Relaxed surfaces of Ti2O3 (R-3c)

Miller indices refer to the conventional cell with roughly a = 5.1 Å, c = 13.6 Å. A slab's termination, or an adsorbate's site, needn't be the most stable one. Unless it was free, the lattice is the bulk crystal's, which may come from another functional.

A (01-12) slab with CO added as an adsorbate (CO13Ti8), relaxed in RPBE with the first 10 atoms held:
22
Lattice="5.1477 0 0 0 5.5573 0 0 0 20.8216" pbc="T T F"
O 3.432 1.145 6.114
O 4.289 3.923 6.114
Ti 4.968 2.171 6.68
Ti 2.753 4.95 6.68
O 0.965 0.536 7.153
O 1.609 3.314 7.153
Ti 2.577 1.69 7.904
Ti 5.145 4.468 7.904
O 4.324 2.634 8.499
O 3.398 5.413 8.499
O 1.768 1.717 9.832
O 0.835 4.484 9.809
Ti 0.05 2.606 10.393
Ti 2.573 5.436 10.41
O 4.199 1.01 11.13
O 3.547 3.816 11.087
Ti 0.169 4.922 11.62
Ti 2.451 2.161 11.827
O 1.702 0.375 12.181
O 0.811 3.18 12.183
C 3.032 2.475 13.885
O 3.253 2.623 15.008

A (01-12) slab with CO added as an adsorbate (CO13Ti8), relaxed in RPBE with the first 10 atoms held:
22
Lattice="5.1477 0 0 0 5.5573 0 0 0 20.8216" pbc="T T F"
O 3.432 1.145 6.114
O 4.289 3.923 6.114
Ti 4.968 2.171 6.68
Ti 2.753 4.95 6.68
O 0.965 0.536 7.153
O 1.609 3.314 7.153
Ti 2.577 1.69 7.904
Ti 5.145 4.468 7.904
O 4.324 2.634 8.499
O 3.398 5.413 8.499
O 1.756 1.728 9.832
O 0.829 4.5 9.818
Ti 0.007 2.662 10.414
Ti 2.572 5.447 10.415
O 4.184 1.035 11.166
O 3.539 3.818 11.157
Ti 0.173 4.955 11.629
Ti 2.402 2.174 11.668
O 1.708 0.42 12.207
O 0.85 3.203 12.203
O 3.274 2.469 14.368
C 3.477 2.433 15.491
